Relaxed surfaces of MnRhGa (P3m1)

Miller indices refer to the conventional cell with roughly a = 4.3 Å, c = 7.8 Å. A slab's termination, or an adsorbate's site, needn't be the most stable one. Unless it was free, the lattice is the bulk crystal's, which may come from another functional.

A (01-13) slab (30 Ga, 30 Mn and 30 Rh atoms), relaxed in r2SCAN with the first 18 atoms held:
90
Lattice="4.2648 0 0 0 27.2222 0 0 0 23.0207" pbc="T T F"
Mn 2.132 1.542 11.479
Ga 0 3.028 11.516
Rh 2.132 4.527 11.535
Ga 0 6.092 11.46
Ga 0 9.065 11.534
Rh 2.132 10.589 11.517
Mn 0 12.093 11.529
Mn 0 15.153 11.479
Ga 2.132 16.639 11.516
Rh 0 18.138 11.535
Ga 2.132 19.704 11.46
Ga 2.132 22.676 11.534
Rh 0 24.2 11.517
Mn 2.132 25.704 11.529
Rh 2.132 7.533 11.561
Mn 2.132 13.587 11.554
Rh 0 21.144 11.561
Mn 0 27.198 11.554
Ga 0 0.162 6.976
Ga 2.132 10.806 6.992
Ga 2.132 13.774 6.976
Ga 0 24.417 6.992
Ga 0 3.056 7.052
Ga 2.132 16.667 7.052
Mn 0 5.941 7.174
Mn 2.132 7.555 7.225
Mn 0 9.215 7.157
Mn 2.132 19.552 7.174
Mn 0 21.166 7.225
Mn 2.132 22.827 7.157
Rh 2.132 1.537 7.342
Rh 0 15.148 7.342
Rh 2.132 4.473 7.395
Rh 0 12.155 7.375
Rh 0 18.084 7.395
Rh 2.132 25.766 7.375
Rh 0 7.575 9.302
Mn 2.132 9.087 9.349
Mn 2.132 12.184 9.299
Rh 2.132 21.186 9.302
Mn 0 22.698 9.349
Mn 0 25.795 9.299
Ga 2.132 0.088 9.353
Ga 2.132 3.052 9.358
Ga 2.132 6.047 9.384
Mn 0 10.567 9.425
Ga 0 13.7 9.353
Ga 0 16.663 9.358
Ga 0 19.658 9.384
Mn 2.132 24.178 9.425
Rh 0 1.551 9.458
Rh 0 4.56 9.461
Rh 2.132 15.162 9.458
Rh 2.132 18.171 9.461
Ga 2.132 9.092 13.59
Rh 0 10.536 13.64
Rh 0 13.59 13.619
Ga 0 22.704 13.59
Rh 2.132 24.147 13.64
Rh 2.132 27.201 13.619
Mn 0 1.429 13.671
Mn 2.132 2.951 13.75
Mn 0 4.537 13.65
Ga 2.132 6.045 13.717
Rh 0 7.532 13.657
Ga 2.132 12.054 13.674
Mn 2.132 15.041 13.671
Mn 0 16.562 13.75
Mn 2.132 18.148 13.65
Ga 0 19.657 13.717
Rh 2.132 21.143 13.657
Ga 0 25.665 13.674
Rh 0 2.92 15.68
Rh 2.132 10.488 15.663
Rh 2.132 13.487 15.727
Rh 2.132 16.532 15.68
Rh 0 24.099 15.663
Rh 0 27.098 15.727
Mn 0 6.001 15.798
Mn 2.132 7.655 15.801
Mn 2.132 19.612 15.798
Mn 0 21.266 15.801
Ga 2.132 1.382 15.933
Ga 0 12.019 15.927
Ga 0 14.993 15.933
Ga 2.132 25.63 15.927
Mn 2.132 4.394 16.027
Ga 0 9.163 15.986
Mn 0 18.005 16.027
Ga 2.132 22.774 15.986

A (11-20) slab (30 Ga, 30 Mn and 30 Rh atoms), relaxed in r2SCAN:
90
Lattice="7.3869 0 0 0 15.8099 0 0 0 22.8696" pbc="T T F"
Ga 5.1 1.795 6.855
Ga 5.1 9.7 6.855
Mn 2.579 0.989 7.018
Mn 4.826 6.909 6.961
Mn 2.579 8.894 7.018
Mn 4.826 14.814 6.961
Ga 2.428 3.667 7.12
Ga 7.315 5.181 7.145
Mn 0.092 7.867 7.129
Ga 2.428 11.572 7.12
Ga 7.315 13.086 7.145
Mn 0.092 15.772 7.129
Rh 4.906 4.274 7.297
Rh 2.345 6.19 7.292
Rh 4.906 12.179 7.297
Rh 2.345 14.095 7.292
Rh 0.047 2.615 7.352
Rh 0.047 10.52 7.352
Mn 6.133 0.954 9.22
Mn 3.689 7.823 9.232
Mn 6.133 8.859 9.22
Mn 3.689 15.728 9.232
Ga 1.285 1.754 9.308
Ga 6.152 3.604 9.333
Ga 3.664 5.216 9.285
Rh 6.096 6.209 9.263
Mn 1.181 7.005 9.343
Ga 1.285 9.659 9.308
Ga 6.152 11.509 9.333
Ga 3.664 13.121 9.285
Rh 6.096 14.114 9.263
Mn 1.181 14.91 9.343
Rh 3.701 2.554 9.367
Rh 1.219 4.36 9.388
Rh 3.701 10.459 9.367
Rh 1.219 12.265 9.388
Mn 7.35 0.036 11.435
Mn 2.506 0.898 11.435
Ga 4.966 1.771 11.435
Rh 7.383 2.636 11.435
Ga 2.491 3.56 11.435
Rh 4.935 4.377 11.435
Ga 7.346 5.329 11.435
Rh 2.48 6.143 11.435
Mn 4.917 7.028 11.435
Mn 7.35 7.941 11.435
Mn 2.506 8.803 11.435
Ga 4.966 9.676 11.435
Rh 7.383 10.541 11.435
Ga 2.491 11.465 11.435
Rh 4.935 12.282 11.435
Ga 7.346 13.234 11.435
Rh 2.48 14.048 11.435
Mn 4.917 14.933 11.435
Rh 3.701 2.554 13.502
Ga 6.152 3.604 13.537
Rh 1.219 4.36 13.482
Mn 1.181 7.005 13.526
Rh 3.701 10.459 13.502
Ga 6.152 11.509 13.537
Rh 1.219 12.265 13.482
Mn 1.181 14.91 13.526
Mn 6.133 0.954 13.65
Ga 1.285 1.754 13.562
Ga 3.664 5.216 13.585
Rh 6.096 6.209 13.607
Mn 3.689 7.823 13.638
Mn 6.133 8.859 13.65
Ga 1.285 9.659 13.562
Ga 3.664 13.121 13.585
Rh 6.096 14.114 13.607
Mn 3.689 15.728 13.638
Rh 0.047 2.615 15.517
Rh 0.047 10.52 15.517
Rh 4.906 4.274 15.573
Rh 2.345 6.19 15.578
Rh 4.906 12.179 15.573
Rh 2.345 14.095 15.578
Ga 2.428 3.667 15.749
Ga 7.315 5.181 15.725
Mn 0.092 7.867 15.741
Ga 2.428 11.572 15.749
Ga 7.315 13.086 15.725
Mn 0.092 15.772 15.741
Mn 2.579 0.989 15.851
Mn 4.826 6.909 15.909
Mn 2.579 8.894 15.851
Mn 4.826 14.814 15.909
Ga 5.1 1.795 16.015
Ga 5.1 9.7 16.015

A (01-12) slab (24 Ga, 24 Mn and 24 Rh atoms), relaxed in r2SCAN with the first 28 atoms held:
72
Lattice="4.2648 0 0 0 21.6383 0 0 0 24.8974" pbc="T T F"
Rh 0 1.18 10.515
Rh 0 11.999 10.515
Ga 2.132 2.729 10.752
Ga 2.132 13.549 10.752
Rh 0 4.122 11.137
Rh 0 14.941 11.137
Ga 2.132 5.628 11.414
Ga 2.132 16.447 11.414
Rh 0 7.125 11.7
Rh 0 17.944 11.7
Mn 2.132 8.597 12.009
Mn 2.132 19.416 12.009
Mn 0 10.057 12.33
Mn 0 20.876 12.33
Mn 2.132 0.788 12.567
Mn 2.132 11.607 12.567
Ga 0 2.236 12.898
Ga 0 13.056 12.898
Rh 2.132 3.702 13.214
Rh 2.132 14.521 13.214
Ga 0 5.251 13.451
Ga 0 16.07 13.451
Rh 2.132 6.643 13.835
Rh 2.132 17.462 13.835
Ga 0 8.15 14.113
Ga 0 18.969 14.113
Rh 2.132 9.647 14.398
Rh 2.132 20.466 14.398
Mn 2.132 6.567 7.281
Mn 2.132 17.386 7.281
Ga 0 8.198 7.419
Ga 0 19.017 7.419
Ga 0 0.313 7.909
Ga 0 11.132 7.909
Rh 2.132 9.503 7.977
Rh 2.132 20.323 7.977
Rh 2.132 1.653 8.492
Ga 0 3.224 8.49
Rh 2.132 12.472 8.492
Ga 0 14.043 8.49
Rh 2.132 4.547 9.058
Rh 2.132 15.366 9.058
Mn 0 5.989 9.167
Mn 0 16.808 9.167
Mn 2.132 7.512 9.66
Mn 2.132 18.331 9.66
Mn 0 9.138 9.882
Mn 0 19.957 9.882
Ga 2.132 10.627 10.189
Ga 2.132 21.446 10.189
Mn 0 0.253 14.69
Mn 0 11.072 14.69
Mn 2.132 1.745 15.034
Mn 2.132 12.564 15.034
Mn 0 3.357 15.275
Mn 0 14.176 15.275
Ga 2.132 4.875 15.826
Rh 0 6.248 15.827
Ga 2.132 15.694 15.826
Rh 0 17.067 15.827
Ga 2.132 7.673 16.373
Rh 0 9.151 16.417
Ga 2.132 18.493 16.373
Rh 0 19.97 16.417
Rh 0 1.319 16.935
Ga 2.132 10.588 16.894
Rh 0 12.138 16.935
Ga 2.132 21.407 16.894
Mn 2.132 2.673 17.518
Mn 2.132 13.492 17.518
Mn 0 4.353 17.603
Mn 0 15.172 17.603

A (0001) slab (6 Ga, 6 Mn and 6 Rh atoms, net moment 0.8 μB), relaxed in r2SCAN with the first 8 atoms held:
18
Lattice="4.2648 0 0 -2.1324 3.6934 0 0 0 29.3174" pbc="T T F"
Rh 0 2.462 11.56
Mn 2.132 1.231 12.424
Mn 0 0 13.272
Mn 0 2.462 14.242
Ga 2.132 1.231 15.075
Rh 0 0 15.93
Ga 0 2.462 16.9
Rh 2.132 1.231 17.655
Ga 2.132 1.231 7.254
Rh 0 0 8.156
Ga 0 2.462 8.839
Rh 2.132 1.231 9.818
Ga 0 0 10.679
Ga 0 0 18.497
Rh 0 2.462 19.463
Mn 2.132 1.231 20.471
Mn 0 0 21.016
Mn 0 2.462 22.071
